Relaxed structures: Fm-3m NaBr(100) on Pm-3m KMgH3(110)

4 cells of NaBr(100) on 3 of KMgH3(110), with [001] along [1-10]; the film is strained by +1.2% and −4.6% in the plane and +0.9% along its normal. The learned potential PET-MAD placed the film on the substrate, for up to three pairs of terminations. DFT then relaxed up to 6 Å on each side of the interface, with the rest of the substrate held and the rest of the film rigid, and the same atoms of each slab alone.

The interface (28 Br, 63 H, 21 K, 21 Mg and 28 Na atoms), relaxed in r2SCAN+rVV10:
161
Lattice="0 5.6194 0 -11.9205 0 0 0 0 53.76" pbc="T T F"
H -9.935 4.112 7.325
H -5.962 4.112 7.325
H -1.988 4.112 7.325
K -7.949 5.52 8.348
K -3.975 5.52 8.348
K -0.002 5.52 8.348
H -7.951 2.632 8.673
H -3.977 2.632 8.673
H -0.003 2.632 8.673
Mg -9.934 2.913 8.687
Mg -5.961 2.913 8.687
Mg -1.987 2.913 8.687
H -9.937 1.316 9.864
H -5.963 1.316 9.864
H -1.99 1.316 9.864
H -9.936 4.159 10.101
H -5.963 4.159 10.101
H -1.989 4.159 10.101
H -7.949 0.005 11.378
H -3.975 0.005 11.378
H -0.002 0.005 11.378
K -7.949 2.779 11.399
K -3.975 2.779 11.399
K -0.002 2.779 11.399
Mg -9.934 5.608 11.36
Mg -5.961 5.608 11.36
Mg -1.987 5.608 11.36
H -9.934 1.405 12.78
H -5.96 1.405 12.78
H -1.987 1.405 12.78
H -9.934 4.215 12.78
H -5.96 4.215 12.78
H -1.987 4.215 12.78
K -7.947 0 14.185
K -3.974 0 14.185
K 0 0 14.185
Mg -9.934 2.81 14.185
H -7.947 2.81 14.185
Mg -5.96 2.81 14.185
H -3.974 2.81 14.185
Mg -1.987 2.81 14.185
H 0 2.81 14.185
H -9.934 1.405 15.589
H -5.96 1.405 15.589
H -1.987 1.405 15.589
H -9.934 4.215 15.589
H -5.96 4.215 15.589
H -1.987 4.215 15.589
Mg -9.934 0 16.994
H -7.947 0 16.994
Mg -5.96 0 16.994
H -3.974 0 16.994
Mg -1.987 0 16.994
H 0 0 16.994
K -7.947 2.81 16.994
K -3.974 2.81 16.994
K 0 2.81 16.994
H -9.934 1.405 18.399
H -5.96 1.405 18.399
H -1.987 1.405 18.399
H -9.934 4.215 18.399
H -5.96 4.215 18.399
H -1.987 4.215 18.399
K -7.947 0 19.804
K -3.974 0 19.804
K 0 0 19.804
Mg -9.934 2.81 19.804
H -7.947 2.81 19.804
Mg -5.96 2.81 19.804
H -3.974 2.81 19.804
Mg -1.987 2.81 19.804
H 0 2.81 19.804
H -9.936 1.422 21.239
H -5.956 1.422 21.239
H -1.986 1.377 21.153
H -9.923 4.231 21.177
H -5.97 4.231 21.177
H -1.986 4.197 21.222
H -7.946 0.039 22.608
Mg -1.985 0.005 22.599
K -11.909 2.81 22.567
K -7.946 2.787 22.609
K -3.982 2.81 22.567
H -11.906 5.607 22.612
Mg -9.918 5.611 22.635
Mg -5.974 5.611 22.635
H -3.985 5.607 22.613
H -1.985 1.462 23.821
H -9.847 4.149 23.883
H -6.044 4.149 23.883
H -1.985 4.296 24.1
H -9.937 1.339 24.173
H -5.953 1.338 24.174
H -3.938 2.836 25.233
H -0.031 2.837 25.232
Mg -1.984 2.706 25.27
Mg -10.002 2.936 25.358
Mg -5.888 2.936 25.356
K -3.907 0.035 25.5
K -0.061 0.035 25.499
H -7.944 2.634 25.623
K -7.945 5.501 25.649
H -1.984 1.388 26.485
H -10.092 4.304 26.535
H -5.795 4.302 26.537
Br -1.981 4.313 28.242
Br -10.824 1.508 28.376
Br -5.056 1.506 28.382
Na -1.98 1.519 28.571
Na -10.812 4.306 28.591
Na -5.071 4.304 28.592
Na -7.94 1.73 28.782
Br -7.942 4.513 28.879
Na -10.909 1.543 31.491
Na -4.976 1.542 31.491
Br -1.982 1.54 31.472
Na -1.983 4.349 31.473
Br -10.973 4.354 31.532
Br -4.914 4.354 31.534
Br -7.943 1.607 31.645
Na -7.944 4.416 31.676
Br -10.924 1.56 34.526
Na -7.943 1.56 34.526
Br -4.963 1.56 34.526
Na -1.983 1.56 34.526
Na -10.924 4.369 34.526
Br -7.943 4.369 34.526
Na -4.963 4.369 34.526
Br -1.983 4.369 34.526
Na -10.924 1.56 37.499
Br -7.943 1.56 37.499
Na -4.963 1.56 37.499
Br -1.983 1.56 37.499
Br -10.924 4.369 37.499
Na -7.943 4.369 37.499
Br -4.963 4.369 37.499
Na -1.983 4.369 37.499
Br -10.924 1.56 40.471
Na -7.943 1.56 40.471
Br -4.963 1.56 40.471
Na -1.983 1.56 40.471
Na -10.924 4.369 40.471
Br -7.943 4.369 40.471
Na -4.963 4.369 40.471
Br -1.983 4.369 40.471
Br -7.941 1.562 43.425
Br -1.98 1.562 43.425
Br -10.921 4.372 43.425
Br -4.96 4.372 43.425
Na -10.911 1.564 43.463
Na -4.951 1.564 43.463
Na -7.931 4.374 43.463
Na -1.97 4.374 43.463
Na -7.937 1.562 46.34
Na -1.976 1.562 46.34
Na -10.917 4.371 46.34
Na -4.956 4.371 46.34
Br -10.917 1.561 46.485
Br -4.957 1.561 46.485
Br -7.937 4.37 46.485
Br -1.977 4.37 46.485

The strained slab of Fm-3m NaBr(100) alone (28 Br and 28 Na atoms), relaxed in r2SCAN+rVV10:
56
Lattice="0 5.6194 0 -11.9205 0 0 0 0 32" pbc="T T F"
Br -10.922 1.562 7.021
Br -4.962 1.565 7.016
Br -7.937 4.37 7.014
Br -1.976 4.373 7.02
Na -7.941 1.56 7.162
Na -1.985 1.562 7.171
Na -10.916 4.373 7.174
Na -4.953 4.372 7.167
Na -10.93 1.563 10.029
Na -4.971 1.567 10.024
Na -7.942 4.369 10.02
Na -1.984 4.38 10.024
Br -7.943 1.561 10.072
Br -1.991 1.566 10.073
Br -10.922 4.371 10.073
Br -4.966 4.376 10.072
Br -10.931 1.562 13.027
Na -7.951 1.562 13.027
Br -4.971 1.562 13.027
Na -1.991 1.562 13.027
Na -10.931 4.372 13.027
Br -7.951 4.372 13.027
Na -4.971 4.372 13.027
Br -1.991 4.372 13.027
Na -10.931 1.562 15.999
Br -7.951 1.562 15.999
Na -4.971 1.562 15.999
Br -1.991 1.562 15.999
Br -10.931 4.372 15.999
Na -7.951 4.372 15.999
Br -4.971 4.372 15.999
Na -1.991 4.372 15.999
Br -10.931 1.562 18.972
Na -7.951 1.562 18.972
Br -4.971 1.562 18.972
Na -1.991 1.562 18.972
Na -10.931 4.372 18.972
Br -7.951 4.372 18.972
Na -4.971 4.372 18.972
Br -1.991 4.372 18.972
Br -7.948 1.565 21.926
Br -1.988 1.565 21.926
Br -10.928 4.374 21.926
Br -4.968 4.374 21.926
Na -10.919 1.567 21.964
Na -4.958 1.567 21.964
Na -7.938 4.377 21.964
Na -1.978 4.377 21.964
Na -7.944 1.564 24.841
Na -1.984 1.564 24.841
Na -10.924 4.374 24.841
Na -4.964 4.374 24.841
Br -10.925 1.563 24.986
Br -4.965 1.563 24.986
Br -7.945 4.373 24.986
Br -1.984 4.373 24.986
